Relaxed structures from a DFT study of a vacancy of Ga next to interstitial H in GaAs (F-43m)

They can include metastable forms, forms that only their symmetry keeps from distorting, and reference structures, such as a clean host or a free molecule. Many lattices were held, and may come from another functional. Learned potentials proposed many of the starting structures, and made any amorphous part.

A supercell with the defect (108 As, 107 Ga and 1 H atoms, net moment 2 μB), relaxed in HSE06:
216
Lattice="0 0 -17.0037 17.0042 0 0 0 -17.0043 0" pbc="T T T"
Ga 5.689 -17.002 -16.985
Ga 11.344 -16.999 -16.999
Ga 17.001 -16.996 -17
Ga 8.507 -14.173 -16.993
Ga 5.672 -11.339 -17.002
Ga 11.338 -11.347 -16.993
Ga 8.503 -8.507 -17.001
Ga 5.668 -5.668 -17
Ga 11.332 -5.661 -16.997
Ga 2.835 -2.83 -17
Ga 8.503 -2.829 -17.001
As 1.421 -15.584 -15.588
As 7.12 -15.598 -15.556
As 12.752 -15.567 -15.593
As 4.261 -12.758 -15.582
As 9.927 -12.767 -15.573
As 15.59 -12.749 -15.591
As 1.42 -9.918 -15.587
As 7.088 -9.923 -15.583
As 12.754 -9.916 -15.589
As 4.251 -7.085 -15.584
As 9.919 -7.085 -15.586
As 15.586 -7.081 -15.586
As 1.414 -4.247 -15.584
As 7.087 -4.249 -15.587
As 12.752 -4.235 -15.576
As 4.255 -1.414 -15.584
As 9.918 -1.409 -15.588
As 15.578 -1.41 -15.582
Ga 2.838 -17.001 -14.168
Ga 14.151 -16.984 -14.167
Ga 0.004 -14.164 -14.176
Ga 5.688 -14.174 -14.166
Ga 2.842 -11.337 -14.171
Ga 8.507 -11.347 -14.168
Ga 14.171 -11.332 -14.175
Ga 0.003 -8.498 -14.17
Ga 5.671 -8.505 -14.169
Ga 11.337 -8.503 -14.169
Ga 2.836 -5.663 -14.168
Ga 8.504 -5.667 -14.172
Ga 14.167 -5.66 -14.168
Ga 5.678 -2.825 -14.168
Ga 11.337 -2.793 -14.154
Ga 16.997 -2.826 -14.168
Ga 8.59 -16.968 -14.106
Ga 11.306 -14.211 -14.128
As 4.258 -15.588 -12.752
As 15.59 -15.574 -12.764
As 1.421 -12.752 -12.756
As 12.753 -12.747 -12.773
As 9.921 -9.921 -12.754
As 15.588 -9.916 -12.757
As 1.415 -7.078 -12.751
As 7.086 -7.084 -12.753
As 12.752 -7.082 -12.753
As 4.255 -4.246 -12.753
As 9.925 -4.248 -12.759
As 15.567 -4.229 -12.752
As 1.416 -1.413 -12.754
As 7.101 -1.401 -12.759
As 7.12 -12.783 -12.743
As 4.263 -9.928 -12.749
As 12.707 -1.332 -12.737
As 10.113 -15.713 -12.627
Ga 8.591 -14.234 -11.372
Ga 14.149 -14.174 -11.353
Ga 8.464 -2.87 -11.358
Ga 16.997 -16.997 -11.344
Ga 2.837 -14.172 -11.339
Ga 5.689 -11.355 -11.339
Ga 11.343 -11.342 -11.341
Ga 17 -11.341 -11.344
Ga 2.832 -8.51 -11.34
Ga 8.504 -8.505 -11.339
Ga 14.171 -8.501 -11.338
Ga 5.657 -5.679 -11.337
Ga 11.334 -5.666 -11.335
Ga 16.994 -5.656 -11.337
Ga 2.833 -2.831 -11.338
Ga 14.13 -2.783 -11.346
Ga 5.676 -0.003 -11.333
H 10.698 -0.663 -10.67
As 12.7 -15.609 -10.011
As 1.416 -15.586 -9.923
As 7.102 -15.581 -9.935
As 4.255 -12.756 -9.922
As 9.918 -12.752 -9.927
As 15.577 -12.758 -9.926
As 1.412 -9.925 -9.921
As 7.086 -9.92 -9.921
As 12.753 -9.917 -9.923
As 4.241 -7.092 -9.918
As 9.918 -7.086 -9.92
As 15.587 -7.084 -9.921
As 7.068 -4.269 -9.911
As 1.414 -4.247 -9.921
As 12.756 -4.248 -9.924
As 4.25 -1.416 -9.92
As 15.581 -1.41 -9.925
As 9.819 -1.532 -9.804
Ga 14.127 -16.99 -8.556
Ga 2.833 -17.002 -8.505
Ga 8.464 -16.982 -8.466
Ga 5.678 -14.172 -8.511
Ga 11.339 -14.188 -8.546
Ga 16.997 -14.172 -8.51
Ga 2.835 -11.341 -8.506
Ga 8.503 -11.339 -8.508
Ga 14.167 -11.338 -8.509
Ga -0.001 -8.504 -8.505
Ga 5.665 -8.508 -8.503
Ga 11.338 -8.503 -8.504
Ga 2.827 -5.669 -8.503
Ga 8.499 -5.679 -8.498
Ga 14.172 -5.666 -8.505
Ga 11.357 -2.881 -8.454
Ga 5.658 -2.836 -8.5
Ga 16.998 -2.829 -8.507
As 4.255 -15.587 -7.09
As 9.926 -15.58 -7.089
As 15.566 -15.589 -7.108
As 1.414 -12.757 -7.089
As 7.087 -12.753 -7.087
As 12.752 -12.764 -7.102
As 4.249 -9.923 -7.085
As 9.919 -9.92 -7.088
As 15.585 -9.921 -7.088
As 1.414 -7.086 -7.085
As 7.08 -7.091 -7.082
As 12.753 -7.083 -7.087
As 4.245 -4.253 -7.083
As 9.911 -4.275 -7.061
As 15.587 -4.249 -7.087
As 1.414 -1.415 -7.089
As 7.068 -1.425 -7.068
As 12.757 -1.411 -7.089
Ga 2.835 -14.172 -5.673
Ga 8.504 -14.169 -5.67
Ga 14.166 -14.172 -5.676
Ga -0.001 -11.338 -5.672
Ga 5.668 -11.34 -5.668
Ga 11.332 -11.344 -5.676
Ga 2.833 -8.504 -5.669
Ga 8.501 -8.508 -5.666
Ga 14.169 -8.502 -5.671
Ga 5.665 -5.67 -5.666
Ga 11.338 -5.683 -5.653
Ga 17.001 -5.668 -5.669
Ga 2.827 -2.833 -5.667
Ga 8.499 -2.838 -5.657
Ga 14.172 -2.83 -5.671
Ga 5.658 0.001 -5.658
Ga 11.334 -0.001 -5.671
Ga 16.993 0.001 -5.681
As 1.414 -15.589 -4.259
As 7.086 -15.587 -4.252
As 12.752 -15.587 -4.254
As 4.251 -12.756 -4.251
As 9.919 -12.754 -4.251
As 15.586 -12.755 -4.256
As 1.416 -9.92 -4.252
As 12.752 -9.922 -4.256
As 15.585 -7.085 -4.252
As 12.753 -4.249 -4.253
As 9.918 -1.416 -4.25
As 15.587 -1.415 -4.253
As 7.084 -9.923 -4.249
As 4.249 -7.087 -4.249
As 9.917 -7.096 -4.24
As 1.414 -4.251 -4.25
As 7.08 -4.254 -4.245
As 4.241 -1.419 -4.244
Ga 2.832 -17 -2.827
Ga 8.504 -17.001 -2.832
Ga 14.171 -17.002 -2.836
Ga 0.003 -14.17 -2.838
Ga 5.671 -14.172 -2.832
Ga 11.337 -14.172 -2.833
Ga 2.836 -11.337 -2.835
Ga 8.503 -11.34 -2.83
Ga 14.17 -11.336 -2.837
Ga -0.001 -8.501 -2.835
Ga 5.668 -8.504 -2.832
Ga 11.334 -8.511 -2.825
Ga 2.833 -5.667 -2.833
Ga 8.501 -5.671 -2.828
Ga 14.169 -5.665 -2.834
Ga -0.001 -2.831 -2.833
Ga 5.665 -2.833 -2.828
Ga 11.338 -2.832 -2.834
As 4.262 -15.591 -1.408
As 9.921 -15.587 -1.416
As 15.588 -15.584 -1.42
As 1.42 -12.754 -1.418
As 7.088 -12.757 -1.413
As 12.754 -12.751 -1.421
As 4.252 -9.921 -1.416
As 9.921 -9.928 -1.408
As 15.587 -9.917 -1.419
As 1.416 -7.084 -1.416
As 7.084 -7.087 -1.413
As 12.753 -7.08 -1.415
As 4.249 -4.251 -1.413
As 9.919 -4.248 -1.416
As 15.585 -4.248 -1.416
As 1.413 -1.415 -1.412
As 7.086 -1.415 -1.416
As 12.753 -1.414 -1.419
Ga 2.842 -14.17 0
Ga 14.171 -14.165 -0.004
Ga 0.003 -11.335 -0.002
Ga 2.836 -8.501 0
Ga 14.17 -8.499 0
Ga 0 -5.664 0.001
Ga 14.167 -2.827 0.001

A supercell with the defect (108 As, 107 Ga and 1 H atoms), relaxed in HSE06:
216
Lattice="0 0 -17.0037 17.0042 0 0 0 -17.0043 0" pbc="T T T"
Ga 5.687 -16.998 -16.986
Ga 11.343 -17 -16.994
Ga 17.002 -16.995 -17.001
Ga 8.502 -14.169 -16.991
Ga 14.165 -14.168 -17.002
Ga 11.333 -11.35 -16.99
Ga 8.501 -8.505 -17.002
Ga -0.001 -5.665 -17.001
Ga 5.669 -5.666 -17
Ga 11.329 -5.659 -16.995
Ga 2.836 -2.83 -17
Ga 8.505 -2.821 -16.995
Ga 14.164 -2.826 -17.002
As 1.422 -15.584 -15.589
As 7.111 -15.594 -15.562
As 12.738 -15.562 -15.584
As 4.254 -12.754 -15.586
As 9.926 -12.769 -15.571
As 15.587 -12.749 -15.59
As 1.418 -9.917 -15.587
As 7.086 -9.921 -15.585
As 12.752 -9.918 -15.588
As 4.251 -7.084 -15.585
As 9.918 -7.085 -15.585
As 15.584 -7.081 -15.586
As 1.416 -4.248 -15.585
As 7.086 -4.246 -15.586
As 12.75 -4.231 -15.57
As 4.254 -1.414 -15.586
As 9.905 -1.39 -15.577
As 15.581 -1.413 -15.583
Ga 2.839 -16.999 -14.168
Ga 14.158 -16.971 -14.176
Ga 0.008 -14.162 -14.178
Ga 5.683 -14.168 -14.172
Ga 2.84 -11.334 -14.172
Ga 8.502 -11.348 -14.172
Ga 14.165 -11.338 -14.172
Ga 0 -8.499 -14.17
Ga 5.67 -8.504 -14.17
Ga 11.334 -8.506 -14.168
Ga 2.837 -5.663 -14.168
Ga 8.501 -5.667 -14.171
Ga 14.164 -5.662 -14.166
Ga 5.68 -2.82 -14.167
Ga 11.314 -2.792 -14.156
Ga 17.002 -2.826 -14.168
Ga 8.592 -16.92 -14.089
Ga 11.264 -14.233 -14.106
As 4.258 -15.587 -12.753
As 15.597 -15.575 -12.764
As 1.422 -12.751 -12.756
As 12.739 -12.756 -12.778
As 4.261 -9.926 -12.751
As 9.919 -9.924 -12.754
As 15.585 -9.918 -12.757
As 1.417 -7.082 -12.753
As 7.085 -7.084 -12.753
As 12.751 -7.084 -12.753
As 4.256 -4.244 -12.754
As 9.919 -4.248 -12.753
As 15.583 -4.244 -12.754
As 1.418 -1.413 -12.754
As 7.102 -1.39 -12.767
As 12.765 -1.385 -12.754
As 7.111 -12.778 -12.746
As 10.139 -15.756 -12.583
Ga 8.592 -14.25 -11.421
Ga 14.156 -14.165 -11.368
Ga 8.459 -2.858 -11.36
Ga -0.002 -16.999 -11.341
Ga 2.839 -14.172 -11.341
Ga 5.687 -11.354 -11.342
Ga 11.342 -11.346 -11.339
Ga 17.002 -11.339 -11.345
Ga 2.834 -8.51 -11.34
Ga 8.505 -8.507 -11.34
Ga 14.17 -8.502 -11.338
Ga -0.001 -5.665 -11.333
Ga 5.659 -5.676 -11.337
Ga 11.334 -5.667 -11.335
Ga 2.835 -2.833 -11.337
Ga 14.161 -2.811 -11.331
Ga 5.676 -0.003 -11.332
H 10.672 -0.631 -10.702
As 12.759 -15.591 -9.957
As 1.418 -15.586 -9.922
As 7.102 -15.573 -9.946
As 4.254 -12.754 -9.922
As 9.905 -12.763 -9.945
As 15.58 -12.757 -9.923
As 1.413 -9.924 -9.92
As 7.086 -9.921 -9.922
As 12.751 -9.918 -9.923
As 4.245 -7.092 -9.918
As 9.918 -7.086 -9.92
As 15.588 -7.086 -9.92
As 1.419 -4.251 -9.919
As 7.069 -4.264 -9.913
As 12.759 -4.254 -9.921
As 4.249 -1.416 -9.92
As 15.597 -1.418 -9.917
As 9.828 -1.52 -9.816
Ga 8.459 -16.979 -8.478
Ga 5.68 -14.173 -8.516
Ga 11.316 -14.186 -8.546
Ga 17.002 -14.172 -8.51
Ga 2.836 -11.34 -8.506
Ga 8.505 -11.345 -8.514
Ga 14.164 -11.338 -8.51
Ga -0.001 -8.506 -8.504
Ga 5.668 -8.508 -8.504
Ga 11.337 -8.504 -8.504
Ga 2.831 -5.672 -8.501
Ga 8.5 -5.675 -8.501
Ga 14.175 -5.671 -8.501
Ga 11.363 -2.872 -8.463
Ga 0.005 -2.836 -8.499
Ga 5.657 -2.836 -8.5
Ga 2.835 0.001 -8.503
Ga 14.158 -0.003 -8.528
As 4.256 -15.586 -7.091
As 9.92 -15.586 -7.089
As 15.581 -15.586 -7.094
As 1.415 -12.755 -7.088
As 7.086 -12.754 -7.09
As 12.75 -12.77 -7.106
As 4.25 -9.922 -7.085
As 9.918 -9.923 -7.091
As 15.584 -9.923 -7.087
As 1.414 -7.088 -7.084
As 7.083 -7.089 -7.084
As 12.752 -7.085 -7.086
As 4.246 -4.254 -7.082
As 9.915 -4.268 -7.068
As 15.588 -4.251 -7.085
As 1.419 -1.417 -7.085
As 7.069 -1.423 -7.073
As 12.76 -1.414 -7.083
Ga 2.837 -14.172 -5.673
Ga 8.501 -14.169 -5.67
Ga 14.164 -14.174 -5.674
Ga -0.002 -11.339 -5.671
Ga 5.669 -11.34 -5.67
Ga 11.329 -11.345 -5.678
Ga 2.833 -8.504 -5.669
Ga 8.501 -8.508 -5.668
Ga 14.168 -8.504 -5.67
Ga 5.667 -5.67 -5.666
Ga 11.337 -5.679 -5.657
Ga 17.002 -5.67 -5.666
Ga 2.831 -2.835 -5.664
Ga 8.5 -2.835 -5.661
Ga 14.174 -2.835 -5.665
Ga 5.659 0.002 -5.66
Ga 11.334 -0.001 -5.669
Ga 17.002 -0.003 -5.672
As 1.417 -15.587 -4.254
As 7.086 -15.588 -4.252
As 12.751 -15.588 -4.253
As 4.251 -12.755 -4.252
As 9.918 -12.755 -4.251
As 15.584 -12.755 -4.255
As 1.415 -9.92 -4.252
As 7.084 -9.922 -4.25
As 12.752 -9.923 -4.256
As 15.584 -7.086 -4.25
As 12.752 -4.25 -4.251
As 9.918 -1.416 -4.25
As 4.249 -7.086 -4.25
As 9.917 -7.092 -4.244
As 1.414 -4.252 -4.248
As 7.083 -4.252 -4.247
As 4.245 -1.418 -4.244
As 15.588 -1.416 -4.25
Ga 2.835 -17 -2.826
Ga 8.505 -17 -2.83
Ga 14.17 -17.002 -2.834
Ga 0 -14.17 -2.837
Ga 5.67 -14.17 -2.832
Ga 11.334 -14.172 -2.831
Ga 2.835 -11.337 -2.835
Ga 8.501 -11.338 -2.831
Ga 14.167 -11.338 -2.835
Ga 5.668 -8.503 -2.833
Ga 11.331 -8.51 -2.827
Ga 17.002 -8.502 -2.834
Ga 2.833 -5.667 -2.832
Ga 8.501 -5.668 -2.828
Ga 14.168 -5.666 -2.832
Ga -0.001 -2.832 -2.83
Ga 5.668 -2.831 -2.828
Ga 11.337 -2.832 -2.833
As 4.261 -15.59 -1.41
As 9.919 -15.586 -1.412
As 15.585 -15.583 -1.418
As 1.418 -12.753 -1.419
As 7.086 -12.755 -1.416
As 12.752 -12.752 -1.418
As 4.251 -9.919 -1.417
As 9.92 -9.928 -1.409
As 15.586 -9.918 -1.418
As 1.415 -7.084 -1.416
As 7.084 -7.086 -1.414
As 12.752 -7.08 -1.413
As 4.25 -4.251 -1.414
As 9.918 -4.244 -1.413
As 15.584 -4.249 -1.413
As 1.414 -1.416 -1.412
As 7.086 -1.414 -1.415
As 12.751 -1.413 -1.418
Ga 2.84 -14.168 -0.003
Ga 0.001 -11.335 -0.001
Ga 5.67 -11.337 0.001
Ga 2.835 -8.501 0.001
Ga 14.167 -8.501 0.001
